Relaxed point defects in ZrC4Al4 (P-3m1)

Each is one defect in a periodic cell, named by the atoms that it adds and removes. Nearby atoms may have rearranged, and its site needn't be the most stable one. Unless it was free, the lattice is the bulk crystal's, which may come from another functional.

C in place of one Al atom (Al35C37Zr9, charge +1), loosely relaxed in r2SCAN:
81
Lattice="10.0406 0 0 5.0203 8.6954 0 0 0 10.9573" pbc="T T T"
Zr 8.364 8.686 0.004
Zr 11.709 8.689 0.012
Zr 15.052 8.691 0.012
C 1.674 0.956 1.312
C 5.013 0.957 1.391
C 8.367 0.959 1.396
C 3.34 3.857 1.395
C 6.691 3.86 1.377
C 10.038 3.855 1.396
C 5.016 6.761 1.398
C 8.356 6.76 1.397
C 11.706 6.759 1.364
Al 3.319 1.916 2.259
Al 6.695 1.931 2.306
Al 10.078 1.915 2.261
Al 5.013 4.83 2.304
Al 8.372 4.827 2.306
Al 11.711 4.833 2.312
Al 10.04 7.719 2.316
Al 13.383 7.72 2.316
Al 6.692 7.764 2.266
C 1.675 0.963 4.247
C 3.01 1.732 4.216
C 10.374 1.725 4.227
C 6.691 1.917 4.235
C 5.01 4.828 4.235
C 8.372 4.828 4.234
C 11.709 4.84 4.234
C 10.048 7.716 4.236
C 13.374 7.717 4.236
C 6.687 8.116 4.22
Al 4.957 0.927 4.58
Al 8.433 0.927 4.582
Al 3.285 3.827 4.578
Al 10.099 3.826 4.579
Al 6.693 3.861 4.563
Al 5.022 6.834 4.582
Al 8.364 6.829 4.582
Al 11.714 6.761 4.575
Al 6.694 1.928 6.366
Al 5.018 4.831 6.363
Al 8.368 4.831 6.368
Al 11.713 4.836 6.396
Al 10.044 7.725 6.397
Al 13.384 7.725 6.399
Al 3.255 1.88 6.451
Al 10.131 1.878 6.454
Al 6.693 7.835 6.452
C 4.997 0.98 6.696
C 8.394 0.979 6.698
C 3.347 3.841 6.695
C 10.044 3.843 6.698
C 6.695 3.865 6.708
C 5.045 6.779 6.697
C 8.348 6.778 6.698
C 11.716 6.765 6.732
C 1.676 0.969 6.934
Al 5.015 0.965 8.637
Al 8.374 0.967 8.639
Al 3.349 3.854 8.632
Al 6.693 3.864 8.627
Al 10.038 3.855 8.635
Al 5.036 6.765 8.637
Al 8.359 6.766 8.638
Al 11.719 6.765 8.653
Al 1.673 0.958 8.781
C 3.365 1.947 9.621
C 6.697 1.935 9.576
C 10.03 1.948 9.621
C 5.023 4.833 9.575
C 8.375 4.834 9.579
C 11.72 4.829 9.581
C 6.701 7.708 9.618
C 10.048 7.731 9.573
C 13.403 7.731 9.576
Zr 1.675 2.898 10.947
Zr 5.027 2.895 10.938
Zr 8.362 2.893 10.939
Zr 3.352 5.792 10.947
Zr 6.696 5.786 10.947
Zr 10.046 5.792 10.953

Zr in place of one C atom (Al36C35Zr10, charge +2), loosely relaxed in r2SCAN:
81
Lattice="10.0406 0 0 5.0203 8.6954 0 0 0 10.9573" pbc="T T T"
Zr 5.03 2.932 0.014
C 10.052 3.977 1.324
C 8.465 6.735 1.337
C 11.622 6.726 1.327
C 5.031 0.975 1.378
C 8.437 0.984 1.444
C 3.356 3.891 1.383
C 6.718 3.897 1.386
C 1.641 0.99 1.458
C 5.026 6.844 1.455
Al 10.059 2.269 2.125
Al 13.083 7.573 2.141
Al 7 7.584 2.15
Al 3.344 1.962 2.287
Al 6.709 1.952 2.286
Al 8.368 4.843 2.277
Al 11.722 4.846 2.266
Al 5.015 4.864 2.301
Al 10.046 7.735 2.29
Zr 5.028 8.661 3.109
C 6.654 7.749 4.135
C 13.418 7.745 4.136
C 3.369 1.965 4.239
C 6.672 1.965 4.234
C 5.017 4.815 4.248
C 8.344 4.838 4.224
C 11.729 4.833 4.216
C 10.038 7.746 4.237
Al 5.024 0.971 4.587
Al 3.358 3.877 4.584
Al 6.681 3.876 4.584
Al 10.036 3.986 4.62
Al 8.383 6.77 4.628
Al 11.694 6.769 4.633
Al 8.158 0.946 4.784
Al 1.869 0.964 4.77
Al 5.015 6.638 4.763
Al 8.343 4.83 6.429
Al 11.732 4.826 6.432
Al 10.038 7.748 6.431
Al 3.402 1.98 6.491
Al 6.638 1.984 6.507
Al 5.02 4.778 6.474
C 1.697 0.969 6.726
C 5.023 0.969 6.735
C 8.343 0.966 6.734
C 3.344 3.878 6.737
C 6.698 3.879 6.739
C 10.039 3.851 6.662
C 5.021 6.744 6.75
C 8.377 6.763 6.712
C 11.703 6.758 6.715
Al 6.7 7.703 6.695
Al 13.375 7.7 6.71
Al 10.036 1.923 6.808
Al 10.031 3.922 8.644
Al 1.717 0.975 8.698
Al 5.02 0.975 8.665
Al 8.318 0.976 8.701
Al 3.351 3.883 8.662
Al 6.684 3.879 8.666
Al 5.019 6.734 8.699
Al 8.397 6.758 8.661
Al 11.675 6.759 8.661
C 10.029 1.953 9.393
C 3.339 1.946 9.531
C 6.674 1.947 9.53
C 5.008 4.826 9.537
C 8.351 4.838 9.495
C 11.699 4.834 9.499
C 6.693 7.727 9.46
C 10.026 7.749 9.513
C 13.37 7.73 9.452
Zr 3.402 0.038 10.913
Zr 6.663 0.026 10.92
Zr 10.033 0.002 10.917
Zr 1.704 2.948 10.876
Zr 8.346 2.937 10.881
Zr 6.7 5.789 10.899
Zr 10.047 5.817 10.92
Zr 13.376 5.792 10.904

Zr in place of one C atom (Al36C35Zr10, charge +4), loosely relaxed in r2SCAN:
81
Lattice="10.0406 0 0 5.0203 8.6954 0 0 0 10.9573" pbc="T T T"
Zr 3.388 0.021 0.029
Zr 6.733 5.822 0.048
C 1.702 1.02 1.308
C 3.378 3.927 1.32
C 10.09 3.911 1.332
C 6.744 3.898 1.378
C 5.048 6.817 1.401
C 8.405 6.783 1.394
C 11.771 6.794 1.367
C 5.037 1.001 1.538
C 8.466 1.033 1.477
Al 10.191 2.041 2.143
Al 6.794 1.996 2.194
Al 3.219 2.08 2.19
Al 11.763 4.822 2.226
Al 10.101 7.631 2.221
Al 8.412 4.829 2.289
Al 5.068 4.855 2.289
Al 13.418 7.748 2.259
Al 6.734 7.761 2.298
Al 4.883 1.029 3.741
C 3.312 1.998 4.142
C 6.668 1.835 4.184
C 8.405 4.789 4.242
C 11.765 4.757 4.169
C 5.068 4.85 4.222
C 6.702 7.779 4.238
C 10.133 7.795 4.178
C 13.313 7.793 4.261
Zr 8.685 1.191 4.444
Al 11.703 6.612 4.449
Al 3.412 3.892 4.547
Al 1.753 0.997 4.6
Al 6.701 3.836 4.607
Al 10.113 3.914 4.592
Al 5.054 6.768 4.57
Al 8.442 6.805 4.597
Al 6.427 0.137 5.366
Al 3.522 1.91 6.287
Al 8.396 4.832 6.375
Al 11.801 4.834 6.398
Al 5.052 4.854 6.389
Al 6.711 7.741 6.38
Al 13.489 7.686 6.488
C 1.775 0.988 6.666
C 8.389 0.984 6.685
C 3.42 3.849 6.674
C 6.726 3.936 6.739
C 10.096 3.885 6.664
C 8.335 6.738 6.742
C 5.076 6.767 6.721
C 11.73 6.846 6.66
C 5.171 0.909 6.781
Al 6.727 2.076 6.848
Al 9.95 7.66 6.832
Al 10.146 1.96 6.936
Al 1.827 0.921 8.639
Al 3.421 3.87 8.603
Al 10.073 3.986 8.625
Al 8.385 0.914 8.7
Al 5.055 0.973 8.735
Al 6.728 3.996 8.682
Al 8.314 6.739 8.696
Al 5.081 6.764 8.664
Al 11.796 6.772 8.661
C 10.095 1.943 9.319
C 6.756 1.947 9.498
C 11.769 4.851 9.482
C 10.088 7.717 9.505
C 13.433 7.733 9.529
C 3.414 1.927 9.552
C 5.068 4.839 9.56
C 8.415 4.846 9.555
C 6.732 7.729 9.569
Zr 1.726 2.941 10.8
Zr 8.417 2.94 10.879
Zr 5.06 2.957 10.926
Zr 3.411 5.811 10.935
Zr 10.081 5.802 10.926
Zr 5.089 8.689 10.94
Zr 11.753 8.687 10.954

Zr in place of one C atom (Al36C35Zr10, charge +6), loosely relaxed in r2SCAN:
81
Lattice="10.0406 0 0 5.0203 8.6954 0 0 0 10.9573" pbc="T T T"
Zr 3.389 0.021 0.019
Zr 6.749 5.83 0.035
C 1.719 0.996 1.297
C 3.384 3.878 1.281
C 6.749 3.854 1.337
C 10.099 3.882 1.292
C 5.06 0.978 1.371
C 5.047 6.8 1.368
C 8.401 6.779 1.398
C 11.752 6.793 1.381
C 8.465 1.014 1.451
Al 6.731 1.948 2.224
Al 3.33 2.007 2.215
Al 10.216 2.028 2.153
Al 11.771 4.807 2.219
Al 5.073 4.85 2.282
Al 8.417 4.822 2.288
Al 10.078 7.732 2.271
Al 13.423 7.746 2.254
Al 6.72 7.762 2.296
C 6.686 1.808 4.202
C 3.276 2.018 4.153
C 5.073 4.837 4.212
C 8.401 4.758 4.228
C 11.762 4.756 4.156
C 6.688 7.777 4.231
C 10.122 7.78 4.245
Al 4.856 1.044 4.274
C 13.321 7.794 4.252
Zr 8.71 1.2 4.406
Al 11.714 6.614 4.363
Al 3.409 3.904 4.548
Al 1.738 0.995 4.599
Al 6.703 3.814 4.613
Al 10.117 3.92 4.598
Al 5.045 6.761 4.571
Al 8.397 6.764 4.553
Al 6.652 0.064 5.461
Al 3.432 1.969 6.365
Al 5.06 4.846 6.383
Al 8.39 4.828 6.371
Al 11.792 4.879 6.376
Al 6.716 7.743 6.367
Al 9.914 7.654 6.571
Al 13.543 7.657 6.569
C 5.14 0.925 6.674
C 1.738 0.989 6.667
C 8.369 0.967 6.671
C 3.402 3.895 6.681
C 6.726 3.935 6.739
C 10.097 3.901 6.666
C 5.11 6.747 6.727
C 8.321 6.727 6.728
C 11.74 6.895 6.652
Al 10.12 1.97 6.93
Al 6.715 2.081 6.881
Al 1.802 0.926 8.635
Al 3.402 3.892 8.601
Al 10.074 3.985 8.63
Al 11.754 6.801 8.647
Al 5.033 0.948 8.669
Al 8.383 0.923 8.695
Al 6.733 4.004 8.677
Al 5.114 6.759 8.661
Al 8.359 6.76 8.671
C 10.091 1.952 9.333
C 6.745 1.957 9.442
C 3.412 1.943 9.519
C 11.757 4.884 9.514
C 10.092 7.747 9.549
C 13.437 7.748 9.535
C 5.068 4.869 9.589
C 8.417 4.874 9.588
C 6.748 7.745 9.584
Zr 1.737 2.94 10.833
Zr 0.064 0 10.929
Zr 5.057 2.945 10.915
Zr 8.405 2.946 10.914
Zr 3.412 5.814 10.91
Zr 10.089 5.821 10.939
Zr 11.729 8.692 10.953

Zr in place of one Al atom (Al35C36Zr10, charge +1), loosely relaxed in r2SCAN:
81
Lattice="10.0406 0 0 5.0203 8.6954 0 0 0 10.9573" pbc="T T T"
Zr 6.698 0.003 0.002
Zr 11.71 2.906 0.004
Zr 3.347 5.795 0.009
Zr 10.043 5.793 0.01
C 5.019 0.964 1.361
C 8.352 0.961 1.363
C 3.348 3.862 1.36
C 6.688 3.857 1.365
C 10.032 3.863 1.362
C 5.014 6.745 1.36
C 8.366 6.747 1.359
C 11.71 6.755 1.373
C 1.666 0.959 1.486
Al 6.691 1.934 2.31
Al 3.409 1.966 2.275
Al 9.971 1.963 2.277
Al 5.025 4.825 2.312
Al 8.361 4.826 2.314
Al 11.716 4.826 2.31
Al 6.691 7.651 2.274
Al 10.04 7.731 2.31
Al 13.388 7.731 2.308
C 6.692 1.935 4.235
C 3.488 2.01 4.203
C 9.897 2.007 4.204
C 5.024 4.824 4.235
C 8.361 4.823 4.237
C 11.71 4.822 4.237
C 6.691 7.561 4.203
C 10.037 7.722 4.236
C 13.382 7.72 4.235
Zr 1.677 0.965 4.432
Al 5.067 0.95 4.577
Al 8.322 0.95 4.573
Al 3.362 3.908 4.577
Al 6.694 3.863 4.569
Al 10.022 3.904 4.574
Al 4.988 6.727 4.573
Al 8.395 6.723 4.571
Al 11.712 6.758 4.569
Al 6.695 1.94 6.401
Al 3.403 1.963 6.42
Al 9.989 1.96 6.413
Al 5.03 4.827 6.404
Al 8.359 4.825 6.401
Al 11.713 4.831 6.4
Al 6.693 7.67 6.413
Al 10.043 7.724 6.402
Al 13.382 7.724 6.402
C 1.678 0.971 6.674
C 5.036 0.96 6.729
C 8.359 0.959 6.728
C 3.352 3.88 6.728
C 6.696 3.866 6.725
C 10.04 3.877 6.728
C 5.012 6.76 6.729
C 8.378 6.759 6.727
C 11.715 6.762 6.727
Al 6.695 3.863 8.644
Al 1.677 0.967 8.655
Al 5.03 0.958 8.653
Al 8.363 0.957 8.651
Al 3.347 3.872 8.653
Al 10.044 3.871 8.654
Al 5.01 6.758 8.653
Al 8.375 6.756 8.653
Al 11.712 6.755 8.653
C 3.348 1.933 9.573
C 6.704 1.934 9.579
C 10.054 1.928 9.576
C 5.025 4.834 9.58
C 8.372 4.833 9.58
C 11.72 4.829 9.589
C 6.697 7.74 9.576
C 10.043 7.734 9.593
C 13.39 7.734 9.592
Zr 5.032 2.901 10.941
Zr 8.353 2.906 10.943
Zr 6.693 5.783 10.948
Zr 15.05 8.682 10.945
Zr 8.385 8.684 10.953

Al in place of one Zr atom (Al77C76Zr18, charge -1), relaxed in r2SCAN:
171
Lattice="-3.3469 -5.797 10.9573 -8.3672 -2.8985 -10.9573 1.6734 -14.4924 0" pbc="T T T"
Al -6.693 -17.389 -10.955
C -6.696 -13.537 -9.581
C -8.369 -4.795 -9.585
Al -6.694 -15.506 -8.656
Al -8.369 -6.753 -8.65
Al -6.735 -3.843 -8.656
Al -6.694 -9.663 -8.647
C -6.693 -15.459 -6.722
C -8.367 -12.56 -6.721
C -5.02 -12.561 -6.722
C -6.694 -9.661 -6.721
C -8.368 -6.761 -6.725
C -5.022 -6.762 -6.722
C -6.695 -3.864 -6.722
Al -8.365 -16.426 -6.389
Al -5.022 -16.426 -6.388
Al -6.694 -13.53 -6.395
Al -8.367 -10.628 -6.391
Al -5.02 -10.628 -6.39
Al -6.697 -7.727 -6.389
Al -8.367 -4.83 -6.388
Al -5.024 -4.829 -6.395
Al -8.368 -18.358 -4.565
Al -6.694 -15.458 -4.567
Al -3.347 -15.459 -4.564
Al -8.367 -12.56 -4.564
Al -5.02 -12.561 -4.564
Al -6.695 -9.662 -4.562
Al -3.346 -9.662 -4.563
Al -8.372 -6.765 -4.558
Al -5.023 -6.762 -4.564
Al -6.696 -3.866 -4.566
Al -3.349 -3.864 -4.564
C -6.695 -19.325 -4.23
C -8.368 -16.425 -4.231
C -5.021 -16.425 -4.231
C -6.694 -13.526 -4.232
C -3.346 -13.526 -4.232
C -8.37 -10.627 -4.23
C -5.021 -10.628 -4.232
C -10.043 -7.73 -4.234
C -6.696 -7.729 -4.231
C -3.348 -7.729 -4.232
C -5.022 -4.83 -4.231
C -3.346 -1.931 -4.23
Al -6.704 -19.328 -2.305
Al -8.368 -16.424 -2.306
Al -5.021 -16.425 -2.306
Al -10.041 -13.512 -2.306
Al -6.693 -13.524 -2.307
Al -3.336 -13.529 -2.305
Al -8.377 -10.622 -2.305
Al -5.019 -10.627 -2.306
Al -1.662 -10.631 -2.305
Al -10.084 -7.753 -2.3
Al -6.702 -7.734 -2.304
Al -3.347 -7.727 -2.306
Al -5.022 -4.83 -2.306
Al -1.673 -4.817 -2.305
Al -3.337 -1.924 -2.304
C -8.368 -18.361 -1.374
C -5.022 -18.358 -1.373
C -10.041 -15.453 -1.374
C -6.692 -15.457 -1.374
C -3.341 -15.456 -1.376
C -8.369 -12.555 -1.376
C -5.015 -12.558 -1.373
C -1.66 -12.564 -1.369
C -6.698 -9.658 -1.375
C -3.342 -9.662 -1.373
C 0.004 -9.664 -1.375
C -10.071 -9.642 -1.368
C -8.377 -6.768 -1.368
C -5.022 -6.763 -1.374
C -1.671 -6.757 -1.374
C -3.342 -3.858 -1.376
C -1.639 -0.945 -1.367
Zr -8.393 -20.331 0.004
Zr -10.042 -17.401 0.001
Zr -6.703 -17.399 0.001
Zr -3.34 -17.388 -0.001
Zr -8.372 -14.482 -0.001
Zr -5.01 -14.494 -0.001
Zr -1.624 -14.494 0.001
Zr -6.703 -11.589 0.001
Zr -3.337 -11.598 0.001
Zr 0.027 -11.636 0.003
Zr -10.064 -11.549 0.003
Zr -8.416 -8.698 0.003
Zr -5.031 -8.695 0.003
Zr -1.668 -8.705 0.003
Zr -6.702 -5.802 0.002
Zr -3.339 -5.787 0.001
Zr 0 -5.784 0.001
Zr -1.651 -2.855 0
C -8.403 -22.243 1.371
C -6.699 -19.329 1.378
C -8.37 -16.43 1.377
C -5.019 -16.425 1.376
C -1.667 -16.421 1.373
C -10.045 -13.523 1.377
C -6.698 -13.526 1.375
C -3.342 -13.53 1.377
C 0.031 -13.546 1.372
C -8.377 -10.625 1.375
C -5.025 -10.63 1.376
C -1.671 -10.633 1.378
C -6.7 -7.732 1.378
C -3.349 -7.73 1.376
C 0 -7.733 1.376
C -5.021 -4.83 1.375
C -1.674 -4.827 1.377
Al -6.705 -21.263 2.307
Al -8.367 -18.369 2.309
Al -5.02 -18.357 2.31
Al -6.694 -15.46 2.309
Al -3.339 -15.453 2.308
Al 0.04 -15.436 2.302
Al -8.378 -12.557 2.309
Al -5.021 -12.561 2.309
Al -1.663 -12.566 2.307
Al -6.703 -9.658 2.309
Al -3.347 -9.663 2.31
Al 0 -9.673 2.31
Al -5.02 -6.763 2.309
Al -1.673 -6.764 2.309
Al -3.338 -3.861 2.308
C -6.696 -21.257 4.232
C -5.02 -18.357 4.235
C -6.693 -15.458 4.235
C -3.345 -15.458 4.234
C 0.002 -15.458 4.235
C -5.02 -12.56 4.235
C -1.671 -12.561 4.233
C -6.694 -9.661 4.235
C -3.347 -9.662 4.235
C -5.02 -6.762 4.234
C -1.673 -6.763 4.234
C -3.346 -3.863 4.233
Al -6.692 -19.324 4.568
Al -3.346 -19.322 4.569
Al -5.018 -16.426 4.567
Al -1.669 -16.423 4.561
Al -6.695 -13.526 4.566
Al -3.346 -13.526 4.566
Al -5.021 -10.627 4.568
Al -1.674 -10.628 4.567
Al -6.695 -7.728 4.566
Al -3.347 -7.73 4.569
Al -1.673 -4.83 4.568
Al -5.017 -18.359 6.399
Al -1.673 -18.357 6.391
Al -3.344 -15.46 6.393
Al -5.021 -12.559 6.394
Al -1.674 -12.559 6.394
Al -3.348 -9.658 6.398
Al -5.019 -6.761 6.391
Al -1.676 -6.762 6.392
C -3.346 -19.324 6.724
C -5.02 -16.425 6.726
C -1.673 -16.427 6.728
C -3.348 -13.527 6.724
C -5.021 -10.627 6.726
C -1.675 -10.627 6.725
C -3.348 -7.728 6.724
Al -3.303 -19.346 8.658
Al -1.673 -16.435 8.653
Al -3.347 -13.524 8.65
Al -3.347 -7.677 8.658
C -1.672 -18.393 9.589
C -3.344 -9.646 9.587
